Relaxed structures: R-3m B6As(01-12) on Pm-3m SrTiO3(110)

2 cells of B6As(01-12) on 3 of SrTiO3(110), with [01-1-1] along [1-10]; the film is strained by +3.9% and −4.5% in the plane and +0.4% along its normal. The learned potential PET-MAD placed the film on the substrate, for up to three pairs of terminations. DFT then relaxed up to 6 Å on each side of the interface, with the rest of the substrate held and the rest of the film rigid, and the same atoms of each slab alone.

The interface (20 As, 120 B, 63 O, 21 Sr and 21 Ti atoms), relaxed in r2SCAN+rVV10:
245
Lattice="0 5.5182 0 -11.7059 0 0 0 0 51.84" pbc="T T F"
O -9.752 4.438 6.742
O -5.85 4.438 6.742
O -1.948 4.438 6.742
O -11.704 2.602 7.648
O -7.802 2.602 7.648
O -3.9 2.602 7.648
Sr -11.704 0.075 7.824
Sr -7.802 0.075 7.824
Sr -3.901 0.075 7.824
Ti -9.754 3.034 7.771
Ti -5.852 3.034 7.771
Ti -1.95 3.034 7.771
O -9.754 1.203 9.061
O -5.852 1.203 9.061
O -1.95 1.203 9.061
O -9.755 3.964 9.321
O -5.854 3.964 9.321
O -1.952 3.964 9.321
Ti -9.753 0.065 10.548
Ti -5.851 0.065 10.548
Ti -1.949 0.065 10.548
Sr -11.705 2.793 10.595
Sr -7.803 2.793 10.595
Sr -3.901 2.793 10.595
O -7.804 5.502 10.556
O -3.902 5.502 10.556
O 0 5.502 10.556
O -9.755 1.38 11.941
O -5.853 1.38 11.941
O -1.951 1.38 11.941
O -9.755 4.139 11.941
O -5.853 4.139 11.941
O -1.951 4.139 11.941
Sr -7.804 0 13.321
Sr -3.902 0 13.321
Sr 0 0 13.321
Ti -9.755 2.759 13.321
O -7.804 2.759 13.321
Ti -5.853 2.759 13.321
O -3.902 2.759 13.321
Ti -1.951 2.759 13.321
O 0 2.759 13.321
O -9.755 1.38 14.7
O -5.853 1.38 14.7
O -1.951 1.38 14.7
O -9.755 4.139 14.7
O -5.853 4.139 14.7
O -1.951 4.139 14.7
Ti -9.755 0 16.08
O -7.804 0 16.08
Ti -5.853 0 16.08
O -3.902 0 16.08
Ti -1.951 0 16.08
O 0 0 16.08
Sr -7.804 2.759 16.08
Sr -3.902 2.759 16.08
Sr 0 2.759 16.08
O -9.755 1.38 17.459
O -5.853 1.38 17.459
O -1.951 1.38 17.459
O -9.755 4.139 17.459
O -5.853 4.139 17.459
O -1.951 4.139 17.459
Sr -7.804 0 18.839
Sr -3.902 0 18.839
Sr 0 0 18.839
Ti -9.755 2.759 18.839
O -7.804 2.759 18.839
Ti -5.853 2.759 18.839
O -3.902 2.759 18.839
Ti -1.951 2.759 18.839
O 0 2.759 18.839
O -1.951 1.298 20.176
O -9.758 4.16 20.206
O -5.849 4.16 20.206
O -9.795 1.411 20.306
O -5.813 1.411 20.306
O -1.951 4.07 20.325
Sr -7.804 2.721 21.441
O -7.804 0.037 21.515
Sr -3.87 2.777 21.551
Sr -0.031 2.777 21.551
Ti -9.745 5.516 21.577
Ti -5.862 5.516 21.577
Ti -1.951 0.057 21.651
O -11.669 5.462 21.705
O -3.939 5.462 21.705
O -1.95 1.582 22.83
O -9.49 3.911 22.907
O -6.117 3.91 22.907
O -9.664 1.164 23.191
O -5.943 1.164 23.191
O -1.95 4.373 23.207
O -11.606 2.796 24.189
O -4 2.795 24.188
Ti -9.805 2.748 24.27
Ti -5.802 2.748 24.269
Sr -7.803 5.386 24.26
Ti -1.95 2.832 24.35
Sr -3.89 5.505 24.411
Sr -0.01 5.505 24.411
O -7.802 2.091 25.113
O -1.95 1.322 25.478
O -9.513 4.149 25.587
O -6.092 4.15 25.585
B -7.801 2.384 26.547
B -1.948 2.141 26.671
B -2.763 3.729 26.739
B -1.135 3.729 26.74
B -8.72 3.875 26.749
B -6.883 3.875 26.747
As -10.701 1.252 27.024
As -4.9 1.252 27.025
B -3.354 2.323 27.649
B -0.541 2.322 27.647
B -9.167 2.368 27.637
B -6.434 2.368 27.635
B -1.948 4.927 27.92
B -7.801 5.008 27.912
B -7.801 1.346 28.091
B -1.948 1.28 28.184
B -3.329 3.925 28.377
B -0.565 3.924 28.375
B -9.169 3.953 28.413
B -6.432 3.953 28.41
As -10.725 5.078 28.771
As -4.877 5.078 28.771
B -1.016 2.45 29.345
B -8.725 2.464 29.34
B -6.875 2.463 29.338
B -2.877 2.45 29.348
B -7.8 3.989 29.428
B -1.946 3.964 29.422
B -10.723 0.501 30.542
B -4.872 0.501 30.542
B -11.647 2.016 30.632
B -9.8 2.011 30.626
B -5.801 2.015 30.624
B -3.954 2.012 30.634
As -7.793 4.958 31.164
As -1.94 4.955 31.154
B -9.372 0.52 31.59
B -6.217 0.539 31.589
B -3.519 0.52 31.59
B -0.364 0.539 31.589
B -10.735 3.142 31.845
B -4.882 3.142 31.845
B -10.724 5.005 32.081
B -4.871 5.005 32.081
B -9.39 2.09 32.34
B -6.233 2.111 32.338
B -3.537 2.09 32.34
B -0.38 2.111 32.338
As -7.815 3.193 32.778
As -1.962 3.193 32.778
B -11.653 0.62 33.31
B -9.809 0.613 33.309
B -5.801 0.62 33.31
B -3.956 0.613 33.309
B -10.739 2.135 33.381
B -4.886 2.135 33.381
B -7.795 4.17 34.52
B -1.942 4.17 34.52
B -8.725 0.171 34.593
B -6.88 0.167 34.593
B -2.872 0.171 34.593
B -1.027 0.167 34.593
As -10.719 3.112 35.125
As -4.866 3.112 35.125
B -9.143 4.215 35.563
B -6.446 4.197 35.564
B -3.29 4.215 35.563
B -0.593 4.197 35.564
B -7.809 1.3 35.819
B -1.956 1.3 35.819
B -7.798 3.163 36.055
B -1.944 3.163 36.055
B -6.463 0.248 36.314
B -0.61 0.248 36.314
B -9.16 0.269 36.312
B -3.307 0.269 36.312
As -10.741 1.35 36.752
As -4.888 1.35 36.752
B -8.727 4.296 37.284
B -6.882 4.289 37.283
B -2.874 4.296 37.284
B -1.029 4.289 37.283
B -7.812 0.293 37.356
B -1.96 0.293 37.356
B -10.722 2.328 38.495
B -4.869 2.328 38.495
B -11.652 3.847 38.567
B -9.806 3.843 38.568
B -5.799 3.847 38.567
B -3.953 3.843 38.568
As -7.792 1.27 39.099
As -1.939 1.27 39.099
B -9.372 2.354 39.538
B -6.217 2.373 39.538
B -3.519 2.354 39.538
B -0.364 2.373 39.538
B -10.735 4.976 39.793
B -4.882 4.976 39.793
B -10.724 1.321 40.029
B -4.871 1.321 40.029
B -9.39 3.924 40.288
B -6.233 3.945 40.286
B -3.537 3.924 40.288
B -0.38 3.945 40.286
As -7.814 5.032 40.718
As -1.962 5.032 40.718
B -9.806 2.449 41.248
B -3.953 2.449 41.248
B -11.658 2.454 41.246
B -5.805 2.454 41.246
B -10.736 3.956 41.325
B -4.883 3.956 41.325
B -7.805 0.503 42.456
B -1.953 0.503 42.456
B -8.734 2.019 42.541
B -6.875 2.02 42.538
B -2.881 2.019 42.541
B -1.022 2.02 42.538
As -10.729 4.856 43.102
As -4.876 4.856 43.102
B -9.209 0.523 43.449
B -6.397 0.523 43.447
B -3.356 0.523 43.449
B -0.544 0.523 43.447
B -7.804 3.171 43.778
B -1.951 3.171 43.778
B -7.803 4.989 43.957
B -1.95 4.989 43.957
B -9.243 2.14 44.258
B -6.365 2.139 44.256
B -3.39 2.14 44.258
B -0.512 2.139 44.256
B -8.608 0.68 45.021
B -6.997 0.679 45.021
B -2.755 0.68 45.021
B -1.144 0.679 45.021
As -10.732 3.29 44.978
As -4.878 3.29 44.978
B -7.802 2.074 45.13
B -1.949 2.074 45.13

The strained slab of R-3m B6As(01-12) alone (20 As and 120 B atoms), relaxed in r2SCAN+rVV10:
140
Lattice="0 5.5182 0 -11.7059 0 0 0 0 32" pbc="T T F"
B -7.799 2.42 6.786
B -1.946 2.42 6.786
B -8.594 3.795 6.912
B -7.004 3.795 6.91
B -2.741 3.795 6.912
B -1.151 3.795 6.91
As -10.724 1.144 6.975
As -4.872 1.144 6.976
B -9.241 2.332 7.658
B -6.357 2.332 7.656
B -3.387 2.332 7.658
B -0.503 2.332 7.656
B -7.798 4.993 8.003
B -1.945 4.993 8.003
B -7.799 1.305 8.151
B -1.945 1.305 8.151
B -9.206 3.949 8.488
B -6.39 3.949 8.485
B -3.353 3.949 8.488
B -0.537 3.949 8.485
As -10.725 5.127 8.839
As -4.872 5.127 8.839
B -8.727 2.452 9.386
B -6.868 2.451 9.383
B -2.874 2.451 9.386
B -1.015 2.451 9.383
B -7.797 3.958 9.49
B -1.944 3.958 9.49
B -10.722 0.499 10.611
B -4.869 0.499 10.611
B -11.649 2.01 10.687
B -9.799 2.006 10.688
B -5.796 2.01 10.687
B -3.946 2.006 10.688
As -7.79 4.949 11.222
As -1.937 4.949 11.222
B -9.37 0.518 11.652
B -6.214 0.537 11.652
B -3.517 0.518 11.652
B -0.361 0.537 11.652
B -10.732 3.14 11.908
B -4.88 3.14 11.908
B -10.721 5.003 12.143
B -4.868 5.003 12.143
B -9.387 2.088 12.402
B -6.231 2.109 12.401
B -3.534 2.088 12.402
B -0.378 2.109 12.401
As -7.812 3.19 12.841
As -1.959 3.19 12.841
B -11.651 0.618 13.373
B -9.806 0.611 13.372
B -5.798 0.618 13.373
B -3.953 0.611 13.372
B -10.736 2.133 13.444
B -4.883 2.133 13.444
B -7.793 4.168 14.583
B -1.94 4.168 14.583
B -8.723 0.169 14.656
B -6.877 0.165 14.656
B -2.87 0.169 14.656
B -1.024 0.165 14.656
As -10.716 3.11 15.188
As -4.863 3.11 15.188
B -9.141 4.213 15.626
B -6.443 4.194 15.627
B -3.288 4.213 15.626
B -0.59 4.194 15.627
B -7.806 1.298 15.882
B -1.953 1.298 15.882
B -7.795 3.161 16.118
B -1.942 3.161 16.118
B -6.46 0.245 16.377
B -0.608 0.245 16.377
B -9.157 0.267 16.375
B -3.304 0.267 16.375
As -10.739 1.348 16.815
As -4.886 1.348 16.815
B -8.724 4.294 17.347
B -6.88 4.287 17.346
B -2.871 4.294 17.347
B -1.027 4.287 17.346
B -7.81 0.29 17.418
B -1.957 0.29 17.418
B -10.719 2.326 18.558
B -4.866 2.326 18.558
B -11.649 3.845 18.63
B -9.804 3.841 18.63
B -5.796 3.845 18.63
B -3.951 3.841 18.63
As -7.79 1.267 19.162
As -1.937 1.267 19.162
B -9.37 2.352 19.601
B -6.214 2.371 19.6
B -3.517 2.352 19.601
B -0.361 2.371 19.6
B -10.732 4.974 19.856
B -4.88 4.974 19.856
B -10.721 1.318 20.092
B -4.868 1.318 20.092
B -6.231 3.943 20.349
B -0.378 3.943 20.349
B -9.387 3.921 20.351
B -3.534 3.921 20.351
As -7.812 5.03 20.781
As -1.959 5.03 20.781
B -9.804 2.447 21.311
B -3.951 2.447 21.311
B -11.655 2.452 21.309
B -5.802 2.452 21.309
B -10.733 3.954 21.388
B -4.88 3.954 21.388
B -7.803 0.501 22.518
B -1.95 0.501 22.518
B -8.732 2.017 22.604
B -6.872 2.018 22.601
B -2.879 2.017 22.604
B -1.02 2.018 22.601
As -10.727 4.854 23.165
As -4.874 4.854 23.165
B -9.207 0.521 23.512
B -6.394 0.52 23.51
B -3.353 0.521 23.512
B -0.541 0.52 23.51
B -7.802 3.169 23.84
B -1.949 3.169 23.84
B -7.8 4.987 24.02
B -1.947 4.987 24.02
B -9.24 2.137 24.321
B -6.362 2.137 24.319
B -3.387 2.137 24.321
B -0.509 2.137 24.319
As -10.729 3.288 25.041
As -4.876 3.288 25.041
B -8.605 0.677 25.084
B -6.995 0.677 25.083
B -2.752 0.677 25.084
B -1.142 0.677 25.083
B -7.8 2.071 25.193
B -1.947 2.071 25.193
